Relaxed structures from a DFT study of C at the Σ9 (114)[1-10] symmetric tilt grain boundary in fcc Rh

They can include metastable forms and reference structures, such as a clean host or a free molecule. Learned potentials proposed many of the starting structures, and made any amorphous part.

A periodic cell (CRh216), relaxed in r2SCAN with the first 32 atoms held:
217
Lattice="10.7498 0 0 5.3749 11.4019 0 0 0 24.5042" pbc="T T T"
Rh 3.359 2.843 0.064
Rh 6.047 2.843 0.064
Rh 8.734 2.843 0.064
Rh 11.422 2.843 0.064
Rh 6.047 10.683 0.658
Rh 8.734 10.683 0.658
Rh 11.422 10.683 0.658
Rh 14.109 10.683 0.658
Rh 3.359 6.33 1.08
Rh 6.047 6.33 1.08
Rh 8.734 6.33 1.08
Rh 11.422 6.33 1.08
Rh 2.016 1.375 1.727
Rh 4.703 1.375 1.727
Rh 7.39 1.375 1.727
Rh 10.078 1.375 1.727
Rh 3.359 7.076 22.777
Rh 6.047 7.076 22.777
Rh 8.734 7.076 22.777
Rh 11.422 7.076 22.777
Rh 2.016 0.629 23.424
Rh 4.703 0.629 23.424
Rh 7.39 0.629 23.424
Rh 10.078 0.629 23.424
Rh 4.703 4.982 23.847
Rh 7.39 4.982 23.847
Rh 10.078 4.982 23.847
Rh 12.766 4.982 23.847
Rh 4.703 8.544 24.44
Rh 7.39 8.544 24.44
Rh 10.078 8.544 24.44
Rh 12.766 8.544 24.44
Rh 2.014 4.123 2.221
Rh 4.702 4.123 2.225
Rh 7.389 4.123 2.225
Rh 10.077 4.123 2.221
Rh 6.046 8.625 2.236
Rh 8.735 8.624 2.236
Rh 11.421 8.623 2.235
Rh 14.107 8.624 2.236
Rh 6.047 11.063 3.194
Rh 8.736 11.061 3.193
Rh 11.422 11.059 3.193
Rh 14.107 11.062 3.193
Rh 4.703 6.625 3.371
Rh 7.391 6.625 3.371
Rh 10.078 6.622 3.373
Rh 12.765 6.623 3.373
Rh 3.36 2.269 3.835
Rh 6.047 2.266 3.839
Rh 8.734 2.269 3.835
Rh 11.422 2.268 3.837
Rh 4.699 9.164 4.431
Rh 7.394 9.164 4.432
Rh 10.081 9.161 4.439
Rh 12.762 9.161 4.439
Rh 3.36 4.727 4.645
Rh 6.046 4.727 4.644
Rh 8.733 4.727 4.644
Rh 11.421 4.726 4.644
Rh 2.023 0.373 5.32
Rh 4.708 0.373 5.318
Rh 7.385 0.373 5.318
Rh 10.07 0.373 5.319
Rh 6.047 7.226 5.624
Rh 8.735 7.225 5.626
Rh 11.422 7.227 5.629
Rh 14.109 7.225 5.625
Rh 4.706 2.849 6.115
Rh 7.387 2.849 6.115
Rh 2.021 2.853 6.116
Rh 10.072 2.853 6.117
Rh 6.047 9.85 6.59
Rh 8.736 9.873 6.615
Rh 11.422 9.87 6.626
Rh 14.107 9.873 6.615
Rh 4.704 5.32 6.917
Rh 7.39 5.32 6.916
Rh 10.076 5.329 6.915
Rh 12.767 5.329 6.915
Rh 0.672 1.005 7.547
Rh 3.393 0.98 7.57
Rh 6.047 0.967 7.597
Rh 8.701 0.98 7.57
Rh 4.706 7.931 7.815
Rh 7.388 7.931 7.815
Rh 10.077 7.938 7.815
Rh 12.767 7.938 7.815
Rh 3.364 3.437 8.391
Rh 6.047 3.426 8.402
Rh 8.73 3.437 8.391
Rh 11.422 3.495 8.374
Rh 7.437 10.434 8.864
Rh 15.406 10.433 8.865
Rh 10.08 10.479 8.889
Rh 12.764 10.479 8.889
Rh 6.047 6.018 9.048
Rh 3.361 6.032 9.05
Rh 8.732 6.033 9.05
Rh 11.422 6.053 9.055
C 0.672 0.387 9.528
Rh 4.714 1.564 10.037
Rh 7.38 1.564 10.038
Rh 6.048 8.412 10.034
Rh 8.737 8.461 10.031
Rh 11.422 8.477 10.028
Rh 14.108 8.461 10.031
Rh 2.08 1.678 10.064
Rh 10.014 1.677 10.063
Rh 4.703 4.309 10.519
Rh 7.391 4.309 10.519
Rh 10.08 4.336 10.527
Rh 12.764 4.335 10.527
Rh 8.765 10.734 11.227
Rh 14.078 10.733 11.228
Rh 11.422 10.784 11.182
Rh 6.047 10.699 11.256
Rh 3.358 6.399 11.594
Rh 6.046 6.389 11.598
Rh 8.734 6.399 11.594
Rh 11.421 6.417 11.6
Rh 3.357 2.888 12.225
Rh 6.046 2.876 12.208
Rh 8.735 2.888 12.225
Rh 11.421 2.895 12.232
Rh 10.076 8.541 12.339
Rh 12.765 8.541 12.339
Rh 4.702 8.526 12.351
Rh 7.39 8.525 12.351
Rh 2.021 0.735 12.926
Rh 4.705 0.74 12.92
Rh 7.387 0.74 12.921
Rh 10.071 0.735 12.925
Rh 4.704 5.086 13.358
Rh 7.389 5.085 13.357
Rh 10.077 5.09 13.356
Rh 12.766 5.091 13.357
Rh 6.046 10.029 13.999
Rh 8.735 10.036 13.983
Rh 11.421 10.037 13.979
Rh 14.107 10.036 13.983
Rh 2.017 2.788 14.514
Rh 4.707 2.788 14.514
Rh 7.387 2.788 14.514
Rh 10.076 2.788 14.514
Rh 6.047 7.283 14.509
Rh 8.732 7.288 14.502
Rh 11.422 7.286 14.488
Rh 14.111 7.288 14.502
Rh 2.015 0.346 15.46
Rh 4.703 0.347 15.458
Rh 7.39 0.347 15.458
Rh 10.078 0.346 15.46
Rh 3.358 4.788 15.646
Rh 6.047 4.787 15.647
Rh 8.735 4.788 15.645
Rh 11.422 4.788 15.645
Rh 4.701 9.143 16.109
Rh 7.394 9.143 16.109
Rh 10.08 9.143 16.102
Rh 12.764 9.143 16.102
Rh 3.36 2.241 16.71
Rh 6.047 2.24 16.712
Rh 8.734 2.241 16.71
Rh 11.421 2.241 16.711
Rh 4.702 6.684 16.916
Rh 7.389 6.684 16.916
Rh 10.077 6.685 16.915
Rh 12.764 6.685 16.915
Rh 6.046 11.028 17.588
Rh 8.734 11.029 17.587
Rh 11.421 11.028 17.587
Rh 14.108 11.029 17.587
Rh 2.015 4.183 17.891
Rh 4.703 4.183 17.892
Rh 7.391 4.183 17.891
Rh 10.078 4.183 17.891
Rh 6.046 8.557 18.388
Rh 8.735 8.557 18.386
Rh 11.421 8.556 18.385
Rh 14.107 8.557 18.386
Rh 2.015 1.525 18.888
Rh 4.703 1.524 18.889
Rh 7.389 1.524 18.889
Rh 10.077 1.525 18.888
Rh 3.359 6.085 19.186
Rh 6.047 6.085 19.186
Rh 8.735 6.085 19.186
Rh 11.422 6.085 19.186
Rh 7.391 10.428 19.861
Rh 10.078 10.428 19.86
Rh 12.766 10.428 19.86
Rh 15.453 10.428 19.861
Rh 3.359 3.465 20.068
Rh 6.046 3.466 20.068
Rh 8.734 3.466 20.068
Rh 11.421 3.466 20.067
Rh 4.701 7.971 20.665
Rh 7.389 7.971 20.665
Rh 10.076 7.971 20.665
Rh 12.764 7.971 20.665
Rh 0.671 0.921 21.136
Rh 3.358 0.921 21.136
Rh 6.046 0.921 21.137
Rh 8.734 0.92 21.137
Rh 4.702 5.362 21.311
Rh 7.39 5.362 21.311
Rh 10.078 5.361 21.312
Rh 12.764 5.361 21.312
Rh 2.015 2.924 22.268
Rh 4.702 2.924 22.268
Rh 7.39 2.924 22.268
Rh 10.077 2.924 22.268
Rh 6.045 9.824 22.286
Rh 8.733 9.824 22.285
Rh 11.42 9.823 22.284
Rh 14.108 9.824 22.285

A periodic cell (CRh216), relaxed in r2SCAN with the first 32 atoms held:
217
Lattice="10.7498 0 0 5.3749 11.4019 0 0 0 24.5042" pbc="T T T"
Rh 3.359 2.843 0.064
Rh 6.047 2.843 0.064
Rh 8.734 2.843 0.064
Rh 11.422 2.843 0.064
Rh 6.047 10.683 0.658
Rh 8.734 10.683 0.658
Rh 11.422 10.683 0.658
Rh 14.109 10.683 0.658
Rh 3.359 6.33 1.08
Rh 6.047 6.33 1.08
Rh 8.734 6.33 1.08
Rh 11.422 6.33 1.08
Rh 2.016 1.375 1.727
Rh 4.703 1.375 1.727
Rh 7.39 1.375 1.727
Rh 10.078 1.375 1.727
Rh 3.359 7.076 22.777
Rh 6.047 7.076 22.777
Rh 8.734 7.076 22.777
Rh 11.422 7.076 22.777
Rh 2.016 0.629 23.424
Rh 4.703 0.629 23.424
Rh 7.39 0.629 23.424
Rh 10.078 0.629 23.424
Rh 4.703 4.982 23.847
Rh 7.39 4.982 23.847
Rh 10.078 4.982 23.847
Rh 12.766 4.982 23.847
Rh 4.703 8.544 24.44
Rh 7.39 8.544 24.44
Rh 10.078 8.544 24.44
Rh 12.766 8.544 24.44
Rh 2.014 4.124 2.221
Rh 4.702 4.123 2.224
Rh 7.39 4.122 2.224
Rh 10.077 4.123 2.221
Rh 6.046 8.624 2.237
Rh 8.734 8.624 2.238
Rh 11.42 8.624 2.238
Rh 14.107 8.624 2.238
Rh 6.047 11.061 3.193
Rh 8.739 11.06 3.193
Rh 11.422 11.059 3.193
Rh 14.105 11.06 3.193
Rh 4.703 6.623 3.372
Rh 7.39 6.623 3.372
Rh 10.079 6.622 3.372
Rh 12.765 6.622 3.372
Rh 3.36 2.266 3.836
Rh 6.047 2.264 3.837
Rh 8.733 2.267 3.836
Rh 11.422 2.27 3.834
Rh 4.701 9.164 4.436
Rh 7.392 9.164 4.436
Rh 10.079 9.165 4.442
Rh 12.764 9.165 4.442
Rh 3.358 4.726 4.643
Rh 6.046 4.724 4.644
Rh 8.734 4.726 4.642
Rh 11.421 4.726 4.646
Rh 2.019 0.373 5.314
Rh 4.705 0.373 5.323
Rh 7.389 0.373 5.323
Rh 10.075 0.372 5.314
Rh 6.047 7.224 5.623
Rh 8.734 7.224 5.624
Rh 11.422 7.227 5.626
Rh 14.11 7.224 5.624
Rh 2.024 2.847 6.113
Rh 4.708 2.846 6.109
Rh 7.386 2.846 6.11
Rh 10.07 2.847 6.114
Rh 6.047 9.863 6.611
Rh 8.737 9.872 6.622
Rh 11.421 9.878 6.63
Rh 14.106 9.872 6.622
Rh 4.705 5.322 6.916
Rh 7.388 5.322 6.916
Rh 10.074 5.327 6.919
Rh 12.769 5.328 6.919
Rh 0.672 0.94 7.545
Rh 3.362 0.969 7.583
Rh 6.047 0.971 7.598
Rh 8.733 0.969 7.582
Rh 4.704 7.933 7.809
Rh 7.39 7.933 7.809
Rh 10.076 7.939 7.809
Rh 12.768 7.939 7.809
Rh 11.422 3.448 8.335
Rh 3.4 3.437 8.372
Rh 6.047 3.432 8.402
Rh 8.694 3.437 8.373
Rh 7.387 10.451 8.869
Rh 10.077 10.485 8.886
Rh 12.766 10.484 8.886
Rh 15.456 10.45 8.869
Rh 3.359 6.039 9.054
Rh 6.047 6.034 9.052
Rh 8.733 6.039 9.054
Rh 11.421 6.066 9.052
Rh 2.091 1.463 9.988
Rh 10.005 1.463 9.988
Rh 4.719 1.59 10.042
Rh 7.376 1.589 10.043
Rh 6.048 8.459 10.016
Rh 8.737 8.47 10.017
Rh 11.422 8.484 10.017
Rh 14.108 8.47 10.017
C 11.422 2.792 10.283
Rh 2.055 4.346 10.525
Rh 4.704 4.325 10.526
Rh 7.39 4.325 10.526
Rh 10.039 4.347 10.526
Rh 6.047 10.729 11.208
Rh 8.736 10.748 11.198
Rh 14.108 10.748 11.198
Rh 11.422 10.771 11.183
Rh 3.368 6.424 11.609
Rh 6.046 6.415 11.598
Rh 8.724 6.424 11.609
Rh 11.421 6.428 11.601
Rh 3.388 2.877 12.231
Rh 6.046 2.869 12.204
Rh 8.703 2.876 12.231
Rh 11.421 2.968 12.305
Rh 4.706 8.556 12.331
Rh 7.386 8.556 12.331
Rh 10.077 8.553 12.327
Rh 12.764 8.554 12.327
Rh 2.01 0.74 12.913
Rh 4.702 0.726 12.913
Rh 7.39 0.726 12.913
Rh 10.081 0.739 12.912
Rh 4.706 5.091 13.355
Rh 7.387 5.091 13.355
Rh 10.071 5.114 13.373
Rh 12.771 5.114 13.374
Rh 6.046 10.042 13.983
Rh 8.733 10.038 13.984
Rh 11.42 10.037 13.98
Rh 14.109 10.038 13.984
Rh 2.031 2.79 14.53
Rh 4.707 2.787 14.512
Rh 7.387 2.787 14.512
Rh 10.062 2.79 14.529
Rh 6.047 7.294 14.492
Rh 8.732 7.292 14.492
Rh 11.422 7.295 14.499
Rh 14.112 7.292 14.492
Rh 4.703 0.347 15.456
Rh 7.39 0.347 15.457
Rh 2.016 0.353 15.456
Rh 10.076 0.353 15.456
Rh 3.362 4.791 15.648
Rh 6.047 4.791 15.644
Rh 8.731 4.791 15.648
Rh 11.421 4.787 15.649
Rh 4.704 9.148 16.103
Rh 7.39 9.148 16.103
Rh 10.078 9.143 16.101
Rh 12.766 9.143 16.101
Rh 3.367 2.239 16.72
Rh 6.047 2.242 16.709
Rh 8.726 2.239 16.72
Rh 11.421 2.241 16.715
Rh 4.703 6.688 16.915
Rh 7.388 6.688 16.915
Rh 10.076 6.686 16.916
Rh 12.764 6.686 16.916
Rh 6.046 11.031 17.587
Rh 8.734 11.029 17.587
Rh 11.421 11.029 17.586
Rh 14.108 11.029 17.587
Rh 2.017 4.183 17.892
Rh 4.705 4.186 17.893
Rh 7.388 4.185 17.893
Rh 10.076 4.183 17.892
Rh 6.046 8.56 18.385
Rh 8.734 8.559 18.384
Rh 11.421 8.557 18.384
Rh 14.109 8.558 18.384
Rh 2.015 1.525 18.89
Rh 4.703 1.524 18.892
Rh 7.389 1.524 18.892
Rh 10.076 1.525 18.89
Rh 3.36 6.086 19.185
Rh 6.047 6.087 19.186
Rh 8.734 6.086 19.185
Rh 11.422 6.085 19.186
Rh 7.391 10.43 19.859
Rh 10.078 10.428 19.859
Rh 12.766 10.428 19.86
Rh 15.453 10.43 19.859
Rh 3.359 3.466 20.069
Rh 6.046 3.465 20.07
Rh 8.733 3.466 20.068
Rh 11.421 3.466 20.068
Rh 4.701 7.972 20.665
Rh 7.389 7.972 20.664
Rh 10.076 7.971 20.665
Rh 12.764 7.971 20.664
Rh 0.671 0.921 21.138
Rh 3.359 0.921 21.138
Rh 6.046 0.92 21.137
Rh 8.733 0.92 21.138
Rh 4.702 5.363 21.311
Rh 7.39 5.363 21.311
Rh 10.077 5.362 21.311
Rh 12.764 5.362 21.311
Rh 2.015 2.924 22.268
Rh 4.702 2.924 22.269
Rh 7.39 2.924 22.269
Rh 10.077 2.924 22.268
Rh 6.046 9.823 22.284
Rh 8.733 9.823 22.285
Rh 11.42 9.824 22.285
Rh 14.108 9.823 22.285

A periodic cell (CRh216), relaxed in r2SCAN with the first 32 atoms held:
217
Lattice="10.7498 0 0 5.3749 11.4019 0 0 0 24.5042" pbc="T T T"
Rh 3.359 2.843 0.064
Rh 6.047 2.843 0.064
Rh 8.734 2.843 0.064
Rh 11.422 2.843 0.064
Rh 6.047 10.683 0.658
Rh 8.734 10.683 0.658
Rh 11.422 10.683 0.658
Rh 14.109 10.683 0.658
Rh 3.359 6.33 1.08
Rh 6.047 6.33 1.08
Rh 8.734 6.33 1.08
Rh 11.422 6.33 1.08
Rh 2.016 1.375 1.727
Rh 4.703 1.375 1.727
Rh 7.39 1.375 1.727
Rh 10.078 1.375 1.727
Rh 3.359 7.076 22.777
Rh 6.047 7.076 22.777
Rh 8.734 7.076 22.777
Rh 11.422 7.076 22.777
Rh 2.016 0.629 23.424
Rh 4.703 0.629 23.424
Rh 7.39 0.629 23.424
Rh 10.078 0.629 23.424
Rh 4.703 4.982 23.847
Rh 7.39 4.982 23.847
Rh 10.078 4.982 23.847
Rh 12.766 4.982 23.847
Rh 4.703 8.544 24.44
Rh 7.39 8.544 24.44
Rh 10.078 8.544 24.44
Rh 12.766 8.544 24.44
Rh 2.014 4.121 2.219
Rh 4.702 4.121 2.221
Rh 7.39 4.121 2.221
Rh 10.077 4.12 2.22
Rh 6.046 8.623 2.238
Rh 8.733 8.622 2.237
Rh 11.42 8.622 2.237
Rh 14.108 8.622 2.237
Rh 6.047 11.059 3.195
Rh 8.736 11.058 3.193
Rh 11.422 11.057 3.193
Rh 14.108 11.058 3.193
Rh 4.702 6.62 3.37
Rh 7.391 6.62 3.37
Rh 10.079 6.619 3.37
Rh 12.764 6.62 3.37
Rh 3.359 2.262 3.837
Rh 6.047 2.261 3.838
Rh 8.734 2.262 3.837
Rh 11.422 2.264 3.836
Rh 4.703 9.163 4.439
Rh 7.39 9.162 4.439
Rh 10.077 9.161 4.441
Rh 12.766 9.161 4.441
Rh 3.358 4.72 4.641
Rh 6.046 4.718 4.639
Rh 8.734 4.72 4.641
Rh 11.421 4.721 4.641
Rh 2.017 0.37 5.322
Rh 4.708 0.367 5.317
Rh 7.386 0.366 5.317
Rh 10.078 0.37 5.321
Rh 6.047 7.221 5.619
Rh 8.736 7.22 5.62
Rh 11.422 7.222 5.624
Rh 14.108 7.22 5.62
Rh 2.017 2.843 6.111
Rh 4.704 2.84 6.113
Rh 7.389 2.84 6.113
Rh 10.077 2.843 6.111
Rh 6.047 9.867 6.622
Rh 8.735 9.869 6.623
Rh 11.421 9.868 6.625
Rh 14.108 9.869 6.623
Rh 4.703 5.315 6.905
Rh 7.39 5.315 6.905
Rh 10.077 5.317 6.912
Rh 12.766 5.317 6.912
Rh 0.672 0.956 7.575
Rh 3.368 0.962 7.577
Rh 6.047 0.96 7.593
Rh 8.727 0.962 7.577
Rh 4.702 7.924 7.802
Rh 7.392 7.924 7.802
Rh 10.079 7.93 7.808
Rh 12.765 7.93 7.808
Rh 3.365 3.428 8.379
Rh 6.047 3.419 8.389
Rh 8.729 3.428 8.38
Rh 11.422 3.448 8.371
Rh 7.393 10.451 8.875
Rh 10.076 10.473 8.88
Rh 12.767 10.473 8.88
Rh 15.45 10.451 8.876
Rh 3.361 6.026 9.04
Rh 6.047 6.011 9.031
Rh 8.732 6.026 9.039
Rh 11.421 6.035 9.048
Rh 2.057 1.579 9.955
Rh 4.7 1.568 10.038
Rh 7.395 1.568 10.038
Rh 10.038 1.579 9.956
Rh 6.048 8.419 9.992
Rh 8.735 8.457 10.015
Rh 11.422 8.471 10.019
Rh 14.11 8.457 10.015
Rh 4.702 4.304 10.497
Rh 7.392 4.304 10.497
Rh 10.077 4.321 10.507
Rh 12.767 4.321 10.507
Rh 8.766 10.732 11.183
Rh 14.077 10.733 11.183
Rh 11.422 10.777 11.174
C 0.673 1.227 11.336
Rh 6.047 10.594 11.274
Rh 3.362 6.398 11.58
Rh 6.046 6.38 11.575
Rh 8.73 6.398 11.579
Rh 11.421 6.403 11.587
Rh 3.386 2.927 12.227
Rh 6.046 2.888 12.205
Rh 8.706 2.927 12.227
Rh 11.42 2.97 12.31
Rh 4.698 8.512 12.345
Rh 7.395 8.512 12.345
Rh 10.078 8.539 12.332
Rh 12.763 8.539 12.332
Rh 4.703 0.746 12.903
Rh 7.389 0.746 12.903
Rh 2.049 0.755 12.908
Rh 10.044 0.755 12.907
Rh 4.704 5.11 13.364
Rh 7.389 5.11 13.364
Rh 10.067 5.139 13.377
Rh 12.775 5.139 13.377
Rh 6.046 10.02 14.002
Rh 8.73 10.048 13.971
Rh 11.421 10.048 13.97
Rh 14.112 10.048 13.971
Rh 2.033 2.815 14.539
Rh 4.708 2.799 14.514
Rh 7.385 2.799 14.514
Rh 10.061 2.815 14.539
Rh 6.047 7.288 14.506
Rh 8.73 7.309 14.524
Rh 11.422 7.303 14.497
Rh 14.114 7.31 14.523
Rh 4.703 0.356 15.449
Rh 7.39 0.356 15.449
Rh 2.013 0.356 15.457
Rh 10.08 0.357 15.457
Rh 3.363 4.803 15.654
Rh 6.047 4.795 15.652
Rh 8.73 4.803 15.654
Rh 11.422 4.8 15.652
Rh 4.702 9.155 16.108
Rh 7.393 9.155 16.108
Rh 10.078 9.156 16.096
Rh 12.766 9.156 16.096
Rh 3.364 2.247 16.713
Rh 6.047 2.244 16.711
Rh 8.73 2.247 16.713
Rh 11.421 2.245 16.715
Rh 4.703 6.695 16.921
Rh 7.389 6.695 16.921
Rh 10.077 6.696 16.921
Rh 12.764 6.696 16.92
Rh 6.046 11.035 17.594
Rh 8.733 11.039 17.584
Rh 11.421 11.035 17.582
Rh 14.108 11.039 17.584
Rh 2.016 4.189 17.896
Rh 4.705 4.189 17.896
Rh 7.388 4.189 17.896
Rh 10.077 4.189 17.896
Rh 6.047 8.566 18.39
Rh 8.735 8.567 18.387
Rh 11.422 8.564 18.383
Rh 14.108 8.566 18.387
Rh 2.016 1.532 18.89
Rh 4.704 1.53 18.891
Rh 7.388 1.53 18.891
Rh 10.076 1.532 18.89
Rh 3.36 6.092 19.188
Rh 6.047 6.092 19.189
Rh 8.734 6.092 19.188
Rh 11.422 6.091 19.189
Rh 7.391 10.434 19.859
Rh 10.079 10.434 19.856
Rh 12.765 10.434 19.856
Rh 15.452 10.434 19.859
Rh 3.36 3.47 20.07
Rh 6.046 3.469 20.071
Rh 8.733 3.47 20.07
Rh 11.421 3.469 20.07
Rh 4.701 7.976 20.666
Rh 7.389 7.976 20.666
Rh 10.077 7.976 20.666
Rh 12.763 7.976 20.666
Rh 0.671 0.925 21.137
Rh 3.359 0.924 21.137
Rh 6.046 0.922 21.139
Rh 8.733 0.924 21.137
Rh 4.702 5.365 21.312
Rh 7.39 5.365 21.312
Rh 10.077 5.364 21.312
Rh 12.765 5.364 21.312
Rh 2.015 2.925 22.269
Rh 4.702 2.925 22.269
Rh 7.39 2.925 22.269
Rh 10.077 2.925 22.269
Rh 6.046 9.826 22.287
Rh 8.733 9.826 22.283
Rh 11.42 9.824 22.287
Rh 14.108 9.826 22.284

A periodic cell (CRh216), relaxed in r2SCAN with the first 32 atoms held:
217
Lattice="10.7498 0 0 5.3749 11.4019 0 0 0 24.5042" pbc="T T T"
Rh 3.359 2.843 0.064
Rh 6.047 2.843 0.064
Rh 8.734 2.843 0.064
Rh 11.422 2.843 0.064
Rh 6.047 10.683 0.658
Rh 8.734 10.683 0.658
Rh 11.422 10.683 0.658
Rh 14.109 10.683 0.658
Rh 3.359 6.33 1.08
Rh 6.047 6.33 1.08
Rh 8.734 6.33 1.08
Rh 11.422 6.33 1.08
Rh 2.016 1.375 1.727
Rh 4.703 1.375 1.727
Rh 7.39 1.375 1.727
Rh 10.078 1.375 1.727
Rh 3.359 7.076 22.777
Rh 6.047 7.076 22.777
Rh 8.734 7.076 22.777
Rh 11.422 7.076 22.777
Rh 2.016 0.629 23.424
Rh 4.703 0.629 23.424
Rh 7.39 0.629 23.424
Rh 10.078 0.629 23.424
Rh 4.703 4.982 23.847
Rh 7.39 4.982 23.847
Rh 10.078 4.982 23.847
Rh 12.766 4.982 23.847
Rh 4.703 8.544 24.44
Rh 7.39 8.544 24.44
Rh 10.078 8.544 24.44
Rh 12.766 8.544 24.44
Rh 2.015 4.125 2.215
Rh 4.703 4.122 2.221
Rh 7.389 4.121 2.221
Rh 10.076 4.124 2.216
Rh 6.046 8.625 2.236
Rh 8.733 8.623 2.238
Rh 11.42 8.625 2.24
Rh 14.108 8.623 2.238
Rh 6.047 11.059 3.188
Rh 8.742 11.056 3.184
Rh 11.421 11.062 3.199
Rh 14.102 11.056 3.184
Rh 4.704 6.623 3.369
Rh 7.389 6.623 3.369
Rh 10.077 6.624 3.371
Rh 12.766 6.624 3.371
Rh 3.363 2.264 3.835
Rh 6.047 2.264 3.835
Rh 8.731 2.264 3.835
Rh 11.422 2.264 3.833
Rh 4.704 9.165 4.44
Rh 7.389 9.165 4.44
Rh 10.077 9.168 4.445
Rh 12.765 9.168 4.445
Rh 3.362 4.727 4.641
Rh 6.046 4.721 4.637
Rh 8.73 4.727 4.641
Rh 11.421 4.729 4.64
Rh 2.035 0.366 5.296
Rh 4.707 0.369 5.324
Rh 7.386 0.369 5.325
Rh 10.058 0.367 5.296
Rh 6.047 7.218 5.624
Rh 8.727 7.236 5.619
Rh 11.422 7.235 5.621
Rh 14.117 7.236 5.619
Rh 4.709 2.846 6.111
Rh 7.385 2.846 6.111
Rh 2.039 2.858 6.084
Rh 10.055 2.858 6.084
Rh 6.047 9.866 6.623
Rh 8.728 9.873 6.635
Rh 11.421 9.873 6.637
Rh 14.115 9.873 6.635
Rh 4.705 5.32 6.913
Rh 7.389 5.32 6.913
Rh 10.064 5.346 6.896
Rh 12.779 5.346 6.896
Rh 0.672 0.92 7.502
Rh 3.37 0.962 7.585
Rh 6.047 0.963 7.604
Rh 8.725 0.962 7.585
Rh 4.705 7.927 7.814
Rh 7.388 7.927 7.814
Rh 10.076 7.932 7.813
Rh 12.768 7.932 7.813
Rh 11.422 3.511 8.317
Rh 3.371 3.428 8.384
Rh 6.047 3.424 8.393
Rh 8.722 3.429 8.384
Rh 7.396 10.457 8.911
Rh 10.072 10.474 8.9
Rh 12.771 10.473 8.901
Rh 15.447 10.457 8.911
Rh 3.356 6.022 9.045
Rh 6.047 6.019 9.048
Rh 8.737 6.022 9.045
Rh 11.421 6.03 9.042
C 11.422 1.815 9.201
Rh 4.738 1.58 10
Rh 7.358 1.579 10
Rh 6.047 8.443 10.023
Rh 8.738 8.447 10.024
Rh 14.107 8.447 10.024
Rh 11.422 8.469 10.025
Rh 2.151 1.491 10.326
Rh 9.945 1.492 10.326
Rh 4.699 4.298 10.513
Rh 7.395 4.297 10.512
Rh 10.075 4.311 10.529
Rh 12.768 4.311 10.53
Rh 8.751 10.682 11.246
Rh 14.092 10.682 11.246
Rh 11.421 10.758 11.194
Rh 6.047 10.677 11.254
Rh 3.359 6.385 11.586
Rh 6.046 6.384 11.585
Rh 8.733 6.385 11.586
Rh 11.421 6.395 11.581
Rh 6.046 2.886 12.217
Rh 3.368 2.917 12.264
Rh 8.724 2.916 12.263
Rh 11.421 2.916 12.266
Rh 4.7 8.51 12.349
Rh 7.392 8.51 12.349
Rh 10.082 8.514 12.349
Rh 12.759 8.514 12.349
Rh 2.016 0.732 12.942
Rh 4.706 0.743 12.908
Rh 7.385 0.743 12.908
Rh 10.075 0.732 12.942
Rh 4.707 5.106 13.37
Rh 7.386 5.106 13.37
Rh 10.078 5.103 13.37
Rh 12.764 5.104 13.371
Rh 6.046 10.031 13.991
Rh 8.735 10.034 13.984
Rh 11.421 10.039 13.974
Rh 14.106 10.034 13.984
Rh 2.018 2.791 14.535
Rh 4.71 2.792 14.52
Rh 7.383 2.792 14.52
Rh 10.075 2.791 14.535
Rh 6.047 7.294 14.518
Rh 8.735 7.288 14.51
Rh 11.422 7.291 14.516
Rh 14.11 7.289 14.51
Rh 2.017 0.349 15.472
Rh 4.703 0.35 15.454
Rh 7.389 0.35 15.453
Rh 10.076 0.349 15.472
Rh 3.359 4.79 15.654
Rh 6.047 4.791 15.654
Rh 8.734 4.79 15.654
Rh 11.421 4.794 15.655
Rh 4.703 9.147 16.11
Rh 7.391 9.147 16.11
Rh 10.079 9.147 16.104
Rh 12.765 9.147 16.104
Rh 3.363 2.24 16.718
Rh 6.046 2.239 16.719
Rh 8.73 2.24 16.718
Rh 11.421 2.241 16.72
Rh 4.702 6.687 16.922
Rh 7.39 6.688 16.922
Rh 10.076 6.688 16.923
Rh 12.765 6.688 16.923
Rh 6.046 11.027 17.595
Rh 8.737 11.028 17.591
Rh 11.421 11.031 17.587
Rh 14.104 11.029 17.591
Rh 2.016 4.184 17.897
Rh 4.703 4.184 17.897
Rh 7.39 4.184 17.897
Rh 10.076 4.184 17.897
Rh 6.046 8.559 18.391
Rh 8.735 8.559 18.389
Rh 11.421 8.559 18.388
Rh 14.108 8.559 18.389
Rh 2.016 1.525 18.893
Rh 4.703 1.524 18.895
Rh 7.389 1.524 18.895
Rh 10.076 1.525 18.894
Rh 3.359 6.086 19.19
Rh 6.047 6.087 19.189
Rh 8.734 6.086 19.19
Rh 11.421 6.086 19.19
Rh 7.391 10.43 19.864
Rh 10.079 10.429 19.862
Rh 12.764 10.429 19.862
Rh 15.452 10.429 19.864
Rh 3.359 3.465 20.072
Rh 6.046 3.466 20.072
Rh 8.733 3.466 20.072
Rh 11.421 3.466 20.07
Rh 4.701 7.972 20.667
Rh 7.389 7.972 20.667
Rh 10.077 7.972 20.667
Rh 12.763 7.972 20.667
Rh 0.671 0.922 21.139
Rh 3.359 0.921 21.139
Rh 6.046 0.92 21.141
Rh 8.733 0.921 21.139
Rh 4.702 5.362 21.313
Rh 7.39 5.362 21.313
Rh 10.077 5.362 21.314
Rh 12.764 5.361 21.313
Rh 2.015 2.924 22.27
Rh 4.702 2.924 22.27
Rh 7.39 2.924 22.27
Rh 10.077 2.924 22.27
Rh 6.045 9.824 22.287
Rh 8.733 9.824 22.287
Rh 11.42 9.823 22.287
Rh 14.108 9.823 22.287
